Relaxed structures from a DFT study of interstitial Li at the coherent twin boundary on (111) in ZnTe (F-43m)

They can include metastable forms and reference structures, such as a clean host or a free molecule. Learned potentials proposed many of the starting structures, and made any amorphous part.

A guest at one site (LiTe120Zn120, charge +1), relaxed in r2SCAN:
241
Lattice="12.9704 -7.4884 0 0 14.9769 0 0 0 35.3345" pbc="T T T"
Te 6.476 -3.739 2.62
Te 10.755 -3.712 2.598
Te 0.009 0.005 2.629
Te 4.316 0.005 2.629
Te 8.639 0.007 2.62
Te 2.162 3.735 2.629
Te 10.818 3.749 2.62
Te 6.539 3.776 2.598
Te -0.001 7.479 2.62
Te 4.325 7.479 2.62
Te 8.656 7.495 2.62
Te 2.162 11.171 2.598
Zn 12.864 -4.93 3.466
Zn 6.498 -1.255 3.525
Zn 10.801 -1.224 3.518
Zn 8.671 2.492 3.518
Zn 12.954 2.478 3.518
Zn 4.43 2.558 3.466
Zn 10.797 6.234 3.525
Zn 2.162 6.255 3.525
Zn 6.493 6.264 3.518
Zn 4.34 9.967 3.518
Zn 8.623 9.98 3.518
Zn 2.162 13.607 3.466
Li 2.162 1.249 4.402
Te 8.649 -4.992 6.158
Te 6.494 -1.253 6.16
Te 2.162 -1.24 6.151
Te 10.81 -1.248 6.158
Te 0.007 2.493 6.151
Te 4.317 2.493 6.151
Te 8.646 2.496 6.158
Te 6.484 6.24 6.158
Te 10.8 6.236 6.16
Te 2.162 6.251 6.161
Te 0 9.987 6.158
Te 4.324 9.987 6.158
Zn 4.346 -2.501 7.057
Zn 8.657 -2.501 7.063
Zn 6.501 1.232 7.057
Zn 10.809 1.249 7.061
Zn 0.007 5.014 7.057
Zn 4.317 5.014 7.057
Zn 8.637 4.987 7.063
Zn 12.949 4.988 7.057
Zn 2.162 8.749 7.063
Zn 6.485 8.737 7.061
Zn 10.794 8.721 7.057
Zn 2.162 1.249 7.183
Te 10.808 -6.239 9.702
Te 4.323 -2.496 9.702
Te 8.647 -2.495 9.707
Te 6.486 1.249 9.702
Te 10.809 1.249 9.706
Te -0.001 4.993 9.702
Te 4.324 4.993 9.702
Te 8.647 4.993 9.707
Te 2.162 8.737 9.707
Te 6.485 8.737 9.706
Te 0 12.481 9.702
Te 2.162 1.249 9.771
Zn 8.644 -4.99 10.601
Zn 12.947 -4.978 10.616
Zn 6.485 -1.247 10.6
Zn 10.806 -1.246 10.601
Zn 4.347 2.51 10.615
Zn 8.65 2.498 10.601
Zn 2.162 6.241 10.6
Zn 6.488 6.243 10.601
Zn 10.809 6.241 10.6
Zn 0 9.982 10.601
Zn 4.324 9.982 10.601
Zn 2.162 13.703 10.616
Te 8.648 -4.992 13.237
Te 12.968 -4.99 13.246
Te 6.486 -1.247 13.236
Te 10.809 -1.247 13.237
Te 4.327 2.499 13.246
Te 8.647 2.497 13.237
Te 2.162 6.242 13.236
Te 6.485 6.241 13.237
Te 10.809 6.241 13.236
Te 0 9.986 13.237
Te 4.324 9.986 13.237
Te 2.162 13.726 13.246
Zn 6.486 -3.744 14.124
Zn 10.804 -3.741 14.129
Zn 4.327 -0.001 14.127
Zn 8.648 0.001 14.124
Zn 2.162 3.748 14.127
Zn 6.49 3.748 14.129
Zn 10.808 3.745 14.124
Zn 0 7.49 14.124
Zn 4.324 7.49 14.124
Zn 8.646 7.489 14.124
Zn 12.968 7.488 14.127
Zn 2.162 11.228 14.129
Te 6.486 -3.743 16.764
Te 10.808 -3.743 16.768
Te 0 0.001 16.766
Te 4.324 0.001 16.766
Te 8.647 0.001 16.764
Te 2.162 3.746 16.766
Te 6.487 3.746 16.768
Te 10.809 3.745 16.764
Te 0 7.489 16.764
Te 4.324 7.489 16.764
Te 8.647 7.489 16.764
Te 2.162 11.232 16.768
Zn 10.808 -6.24 17.65
Zn 4.324 -2.496 17.65
Zn 2.162 1.249 17.649
Zn 6.486 1.249 17.65
Zn 10.809 1.249 17.648
Zn 0 4.994 17.65
Zn 4.324 4.994 17.65
Zn 6.485 8.737 17.648
Zn 0 12.481 17.65
Zn 8.646 -2.495 17.65
Zn 8.648 4.994 17.65
Zn 2.162 8.736 17.65
Te 10.809 -6.24 20.293
Te 4.324 -2.495 20.293
Te 8.647 -2.495 20.293
Te 2.162 1.249 20.293
Te 6.486 1.249 20.293
Te 10.809 1.249 20.292
Te 0 4.993 20.293
Te 4.324 4.993 20.293
Te 8.648 4.993 20.293
Te 2.162 8.737 20.293
Te 6.485 8.737 20.292
Te 0 12.481 20.293
Zn 8.647 -4.992 21.173
Zn 2.162 -1.247 21.172
Zn 6.485 -1.247 21.174
Zn 10.809 -1.247 21.173
Zn 0 2.497 21.172
Zn 4.324 2.497 21.172
Zn 8.647 2.497 21.173
Zn 2.162 6.241 21.174
Zn 6.485 6.241 21.173
Zn 10.809 6.241 21.174
Zn 0 9.985 21.173
Zn 4.324 9.985 21.173
Te 8.647 -4.992 23.819
Te 2.162 -1.248 23.819
Te 6.485 -1.247 23.82
Te 10.809 -1.247 23.819
Te 0 2.497 23.819
Te 4.324 2.497 23.819
Te 8.647 2.497 23.819
Te 2.162 6.241 23.82
Te 6.485 6.241 23.819
Te 10.809 6.241 23.82
Te 0 9.985 23.819
Te 4.324 9.985 23.819
Zn 6.485 -3.744 24.702
Zn 10.809 -3.743 24.702
Zn 0 0.001 24.701
Zn 4.323 0.001 24.701
Zn 8.647 0.001 24.702
Zn 2.162 3.745 24.701
Zn 6.486 3.745 24.702
Zn 10.809 3.745 24.702
Zn 0 7.489 24.702
Zn 4.324 7.489 24.702
Zn 8.647 7.489 24.702
Zn 2.162 11.233 24.702
Te 6.486 -3.744 27.363
Te 10.808 -3.743 27.362
Te 0.001 0.001 27.362
Te 4.323 0.001 27.362
Te 8.648 0 27.363
Te 2.162 3.744 27.362
Te 6.486 3.745 27.362
Te 10.808 3.744 27.363
Te 0 7.49 27.363
Te 4.324 7.49 27.363
Te 8.647 7.489 27.363
Te 2.162 11.233 27.362
Zn 8.648 -4.992 28.242
Zn 2.162 -1.248 28.239
Zn 6.485 -1.247 28.238
Zn 10.81 -1.247 28.242
Zn 0 2.497 28.239
Zn 4.325 2.497 28.239
Zn 8.647 2.496 28.242
Zn 2.162 6.241 28.238
Zn 6.485 6.241 28.242
Zn 10.809 6.241 28.238
Zn 0 9.986 28.242
Zn 4.324 9.986 28.242
Te 8.648 -4.993 30.895
Te 2.162 -1.249 30.892
Te 6.485 -1.247 30.891
Te 10.81 -1.248 30.895
Te -0.001 2.498 30.892
Te 4.325 2.498 30.892
Te 8.646 2.496 30.895
Te 2.162 6.24 30.891
Te 6.484 6.241 30.895
Te 10.809 6.241 30.891
Te 0 9.986 30.895
Te 4.324 9.986 30.895
Zn 2.162 1.249 31.75
Zn 10.81 -6.242 31.765
Zn 4.325 -2.494 31.765
Zn 8.646 -2.495 31.76
Zn 6.485 1.247 31.765
Zn 10.809 1.249 31.766
Zn 0.002 4.993 31.765
Zn 4.322 4.993 31.765
Zn 8.648 4.994 31.76
Zn 2.162 8.736 31.76
Zn 6.486 8.737 31.766
Zn -0.001 12.483 31.765
Te 4.326 -2.494 34.425
Te 8.642 -2.493 34.417
Te 2.162 1.249 34.413
Te 6.485 1.246 34.425
Te 10.809 1.249 34.424
Te 0.003 4.994 34.425
Te 4.321 4.994 34.425
Te 8.652 4.996 34.417
Te 12.969 4.995 34.425
Te 2.162 8.731 34.417
Te 6.485 8.737 34.424
Te 10.81 8.734 34.425
Zn 6.487 -3.746 35.299
Zn 10.805 -3.741 35.271
Zn 0.007 0.004 35.282
Zn 4.317 0.004 35.282
Zn 8.65 0 35.299
Zn 2.162 3.737 35.282
Zn 6.489 3.747 35.271
Zn 10.807 3.743 35.299
Zn -0.001 7.492 35.299
Zn 4.325 7.492 35.299
Zn 8.644 7.489 35.299
Zn 2.162 11.229 35.271

A guest at one site (LiTe120Zn120, charge +1), relaxed in r2SCAN:
241
Lattice="12.9704 -7.4884 0 0 14.9769 0 0 0 35.3345" pbc="T T T"
Te 10.808 -3.749 2.628
Te 4.324 -0.005 2.628
Te 8.651 -0.007 2.628
Te 2.162 3.739 2.628
Te 6.486 3.739 2.628
Te 10.809 3.739 2.62
Te 0 7.484 2.628
Te 4.324 7.484 2.628
Te 8.644 7.482 2.628
Te 2.162 11.232 2.628
Te 6.485 11.228 2.62
Te 0 14.972 2.628
Zn 6.488 -1.255 3.494
Zn 10.812 -1.254 3.503
Zn 2.162 -1.249 3.503
Zn -0.001 2.491 3.494
Zn 4.325 2.491 3.494
Zn 8.65 2.491 3.494
Zn 2.162 6.237 3.494
Zn 6.483 6.234 3.503
Zn 10.807 6.233 3.494
Zn 0 9.983 3.494
Zn 4.325 9.983 3.494
Zn 8.644 9.979 3.494
Te 6.489 -1.259 6.15
Te 8.654 2.492 6.15
Te 12.967 2.497 6.15
Te 10.806 6.229 6.15
Te 4.327 9.986 6.15
Te 8.64 9.98 6.15
Te 12.967 -4.999 6.156
Te 10.813 -1.255 6.164
Te 2.162 -1.248 6.164
Te 4.327 2.489 6.156
Te 2.162 6.24 6.156
Te 6.482 6.233 6.164
Zn 4.326 -2.498 7.036
Zn 8.649 -2.504 7.036
Zn 6.496 1.237 7.009
Zn 10.813 1.244 7.036
Zn 2.162 1.251 7.022
Zn 0.007 4.984 7.021
Zn 4.317 4.984 7.021
Zn 8.646 4.984 7.036
Zn 12.969 4.991 7.036
Zn 2.162 8.743 7.009
Zn 6.482 8.732 7.036
Zn 10.799 8.726 7.009
Te 4.326 -2.49 9.702
Te 8.656 -2.508 9.701
Te 6.54 1.211 9.681
Te 10.819 1.24 9.702
Te 2.162 1.253 9.713
Te 0.008 4.983 9.713
Te 4.316 4.983 9.713
Te 8.639 4.98 9.702
Te 12.969 4.998 9.702
Te 6.475 8.728 9.702
Te 10.754 8.7 9.68
Te 2.162 8.795 9.681
Zn 12.862 -5.06 10.554
Zn 6.494 -1.277 10.605
Zn 10.795 -1.245 10.61
Zn 4.432 2.429 10.554
Zn 8.671 2.496 10.605
Zn 12.954 2.511 10.605
Zn 6.498 6.243 10.61
Zn 10.8 6.212 10.605
Zn 2.162 6.36 10.554
Zn 4.34 9.999 10.605
Zn 8.622 9.984 10.605
Zn 2.162 13.709 10.611
Li 2.162 3.74 11.476
Te 6.484 -1.252 13.244
Te 10.799 -1.247 13.245
Te 0.006 2.495 13.236
Te 4.318 2.495 13.236
Te 8.645 2.493 13.244
Te 2.162 6.229 13.236
Te 6.495 6.242 13.245
Te 10.811 6.237 13.244
Te 0 9.978 13.244
Te 4.324 9.978 13.244
Te 8.649 9.981 13.244
Te 2.162 13.713 13.245
Zn 10.794 -3.731 14.137
Zn 4.316 -0.026 14.137
Zn 8.637 0.002 14.143
Zn 12.948 0 14.137
Zn 10.809 3.74 14.14
Zn 6.5 3.757 14.137
Zn 4.347 7.488 14.137
Zn 8.658 7.49 14.143
Zn 2.162 11.216 14.143
Zn 6.485 11.228 14.14
Zn 0.008 14.951 14.137
Zn 2.162 3.74 14.259
Te 10.809 -3.752 16.772
Te 4.326 -0.003 16.773
Te 8.648 -0.005 16.778
Te 2.162 3.739 16.841
Te 6.485 3.737 16.773
Te 10.809 3.74 16.776
Te 0.003 7.485 16.773
Te 4.321 7.485 16.773
Te 8.646 7.483 16.778
Te 12.968 7.485 16.773
Te 2.162 11.229 16.778
Te 6.485 11.228 16.776
Zn 8.646 -2.501 17.666
Zn 12.947 -2.487 17.681
Zn 2.162 1.216 17.681
Zn 6.489 1.242 17.67
Zn 10.808 1.245 17.666
Zn 4.347 5.001 17.681
Zn 8.649 4.987 17.666
Zn 2.162 8.736 17.669
Zn 6.486 8.733 17.666
Zn 10.806 8.73 17.67
Zn -0.001 12.475 17.666
Zn 4.325 12.475 17.666
Te 8.648 -2.501 20.304
Te 12.968 -2.499 20.314
Te 2.162 1.24 20.314
Te 6.486 1.243 20.306
Te 10.81 1.243 20.304
Te 4.327 4.989 20.314
Te 8.647 4.987 20.304
Te 2.162 8.732 20.305
Te 6.485 8.731 20.304
Te 10.808 8.732 20.306
Te 0 12.477 20.304
Te 4.324 12.477 20.304
Zn 12.968 -4.998 21.195
Zn 6.486 -1.254 21.192
Zn 10.804 -1.25 21.197
Zn 4.326 2.49 21.195
Zn 8.648 2.491 21.192
Zn 2.162 6.238 21.195
Zn 6.49 6.238 21.197
Zn 10.808 6.235 21.192
Zn -0.001 9.981 21.192
Zn 4.324 9.981 21.192
Zn 8.646 9.98 21.192
Zn 2.162 13.719 21.197
Te 6.486 -1.253 23.832
Te 10.808 -1.252 23.835
Te 0 2.491 23.834
Te 4.324 2.491 23.834
Te 8.647 2.491 23.832
Te 2.162 6.236 23.834
Te 6.487 6.236 23.835
Te 10.809 6.235 23.832
Te 0 9.98 23.832
Te 4.324 9.98 23.832
Te 8.647 9.98 23.832
Te 2.162 13.723 23.835
Zn 10.808 -3.749 24.722
Zn 4.324 -0.006 24.722
Zn 8.646 -0.004 24.723
Zn 2.162 3.739 24.723
Zn 6.486 3.739 24.722
Zn 10.809 3.739 24.722
Zn 0 7.484 24.722
Zn 4.324 7.484 24.722
Zn 8.648 7.484 24.723
Zn 2.162 11.226 24.723
Zn 6.485 11.228 24.722
Zn 0 14.971 24.722
Te 10.809 -3.749 27.375
Te 4.324 -0.005 27.375
Te 8.647 -0.005 27.375
Te 2.162 3.739 27.376
Te 6.486 3.739 27.375
Te 10.809 3.739 27.375
Te 0 7.484 27.375
Te 4.324 7.484 27.375
Te 8.648 7.484 27.375
Te 2.162 11.227 27.375
Te 6.486 11.228 27.375
Te 0 14.972 27.375
Zn 6.486 -1.253 28.26
Zn 10.809 -1.253 28.259
Zn 0 2.491 28.26
Zn 4.324 2.491 28.26
Zn 8.647 2.491 28.26
Zn 2.162 6.236 28.26
Zn 6.486 6.236 28.259
Zn 10.809 6.235 28.26
Zn 0 9.98 28.26
Zn 4.324 9.98 28.26
Zn 8.647 9.98 28.26
Zn 2.162 13.724 28.259
Te 6.486 -1.253 30.905
Te 10.809 -1.253 30.904
Te 0 2.491 30.906
Te 4.324 2.491 30.906
Te 8.647 2.491 30.905
Te 2.162 6.236 30.906
Te 6.485 6.235 30.904
Te 10.809 6.236 30.905
Te 0 9.98 30.905
Te 4.324 9.98 30.905
Te 8.647 9.979 30.905
Te 2.162 13.724 30.904
Zn 8.648 -2.501 31.781
Zn 2.162 1.243 31.782
Zn 6.486 1.243 31.783
Zn 10.809 1.243 31.781
Zn 0 4.987 31.782
Zn 4.324 4.987 31.782
Zn 8.647 4.987 31.781
Zn 2.162 8.732 31.783
Zn 6.485 8.731 31.781
Zn 10.809 8.731 31.783
Zn 0.001 12.476 31.781
Zn 4.323 12.476 31.781
Te 8.648 -2.501 34.431
Te 2.162 1.243 34.433
Te 6.486 1.243 34.434
Te 10.81 1.242 34.431
Te 0 4.987 34.433
Te 4.324 4.987 34.433
Te 8.646 4.987 34.431
Te 2.162 8.733 34.434
Te 6.485 8.731 34.431
Te 10.808 8.731 34.434
Te 0.001 12.477 34.431
Te 4.323 12.477 34.431
Zn 10.809 -3.749 35.307
Zn 4.324 -0.005 35.307
Zn 8.649 -0.006 35.307
Zn 2.162 3.739 35.306
Zn 6.485 3.739 35.307
Zn 10.809 3.739 35.301
Zn 0.001 7.484 35.307
Zn 4.324 7.484 35.307
Zn 8.646 7.483 35.307
Zn 2.162 11.23 35.307
Zn 6.486 11.228 35.301
Zn 0 14.972 35.307
